Relaxed structures: P63/mmc NbSe2(0001) on Cmcm Hf3AlN(010)

6 cells of NbSe2(0001) on 2 of Hf3AlN(010), with [11-20] along [100]; the film is strained by −1.9% and −5.0% in the plane and +2.4% along its normal. The learned potential PET-MAD placed the film on the substrate, for up to three pairs of terminations. DFT then relaxed up to 6 Å on each side of the interface, with the rest of the substrate held and the rest of the film rigid, and the same atoms of each slab alone.

The interface (12 Al, 36 Hf, 12 N, 12 Nb and 24 Se atoms), relaxed in r2SCAN+rVV10:
96
Lattice="3.2948 0 0 0 17.6681 0 0 0 40.96" pbc="T T F"
Al 3.294 6.622 6.751
Al 3.294 15.456 6.751
Al 1.644 2.212 6.998
Al 1.644 11.046 6.998
Hf 1.645 4.839 8.275
Hf 1.644 8.41 8.272
Hf 1.645 13.673 8.275
Hf 1.644 17.244 8.272
Hf 3.293 2.208 9.274
Hf 3.293 11.042 9.274
N 3.291 4.433 9.709
N 3.293 8.813 9.705
N 3.291 13.267 9.709
N 3.293 17.647 9.705
Hf 0.001 6.625 10.245
Hf 0.001 15.459 10.245
Hf 1.646 0.361 11.185
Hf 1.646 4.058 11.187
Hf 1.646 9.195 11.185
Hf 1.646 12.892 11.187
Al 1.647 6.625 12.531
Al 1.647 15.46 12.531
Al 0 2.208 12.602
Al 0 11.043 12.602
Hf 0 4.789 13.942
Hf 0 8.462 13.942
Hf 0 13.623 13.942
Hf 0 17.296 13.942
Hf 1.647 2.208 14.906
Hf 1.647 11.043 14.906
N 1.647 0 15.398
N 1.647 4.417 15.398
N 1.647 8.834 15.398
N 1.647 13.251 15.398
Hf 1.647 6.625 15.891
Hf 1.647 15.46 15.891
Hf 0 0.372 16.854
Hf 0 4.045 16.854
Hf 0 9.206 16.854
Hf 0 12.879 16.854
Al 1.647 11.064 18.146
Al 1.647 2.18 18.236
Al 0 6.613 18.177
Al 0 15.473 18.157
Hf 1.647 4.803 19.592
Hf 1.647 8.425 19.574
Hf 1.647 13.742 19.685
Hf 1.647 17.187 19.73
Hf 0 11.047 20.296
Hf 0 2.198 20.475
N 0 4.41 21.062
N 0 8.865 21.054
N 0 13.244 21.107
N 0 17.633 21.164
Hf 0 6.641 21.551
Hf 0 15.423 21.96
Hf 1.647 3.914 22.442
Hf 1.647 9.468 22.354
Hf 1.647 12.478 22.395
Hf 1.647 0.637 22.527
Se 0 5.307 24.175
Se 0 11.216 24.176
Se 1.647 14.347 24.18
Se 0 17.152 24.33
Se 1.647 8.033 24.452
Se 1.647 2.396 24.596
Nb 0 9.248 26.029
Nb 1.647 12.274 25.996
Nb 0 15.168 26.059
Nb 1.647 0.407 26.207
Nb 1.647 6.187 26.178
Nb 0 3.35 26.282
Se 0 11.245 27.675
Se 1.647 14.138 27.738
Se 1.647 8.27 27.755
Se 0 5.334 27.917
Se 0 17.031 27.86
Se 1.647 2.313 27.963
Se 0 1.312 30.905
Se 1.647 4.257 30.905
Se 0 7.202 30.905
Se 1.647 10.146 30.905
Se 0 13.091 30.905
Se 1.647 16.036 30.905
Nb 1.647 0.317 32.596
Nb 0 3.262 32.596
Nb 1.647 6.206 32.596
Nb 0 9.151 32.596
Nb 1.647 12.096 32.596
Nb 0 15.04 32.596
Se 0 1.315 34.311
Se 1.647 4.26 34.311
Se 0 7.204 34.311
Se 1.647 10.149 34.311
Se 0 13.094 34.311
Se 1.647 16.038 34.311

The strained slab of P63/mmc NbSe2(0001) alone (12 Nb and 24 Se atoms), relaxed in r2SCAN+rVV10:
36
Lattice="3.2948 0 0 0 17.6681 0 0 0 23.04" pbc="T T F"
Se 1.651 2.389 6.636
Se 0.002 5.333 6.636
Se 1.65 8.278 6.638
Se 0.004 11.223 6.639
Se 1.651 14.165 6.634
Se 0.005 17.111 6.635
Nb 1.654 0.438 8.35
Nb 0.006 15.16 8.35
Nb 0.006 3.384 8.352
Nb 1.652 6.328 8.353
Nb 0.005 9.272 8.354
Nb 1.651 12.22 8.354
Se 1.653 2.389 10.042
Se 0.004 5.334 10.045
Se 1.652 8.278 10.045
Se 0.004 11.224 10.045
Se 1.654 14.169 10.042
Se 0.005 17.114 10.041
Se 3.288 1.363 12.999
Se 1.64 4.307 12.999
Se 3.288 7.252 12.999
Se 1.64 10.197 12.999
Se 3.288 13.141 12.999
Se 1.64 16.086 12.999
Nb 1.64 0.367 14.691
Nb 3.288 3.312 14.691
Nb 1.64 6.256 14.691
Nb 3.288 9.201 14.691
Nb 1.64 12.146 14.691
Nb 3.288 15.09 14.691
Se 3.288 1.365 16.406
Se 1.64 4.309 16.406
Se 3.288 7.254 16.406
Se 1.64 10.199 16.406
Se 3.288 13.144 16.406
Se 1.64 16.088 16.406
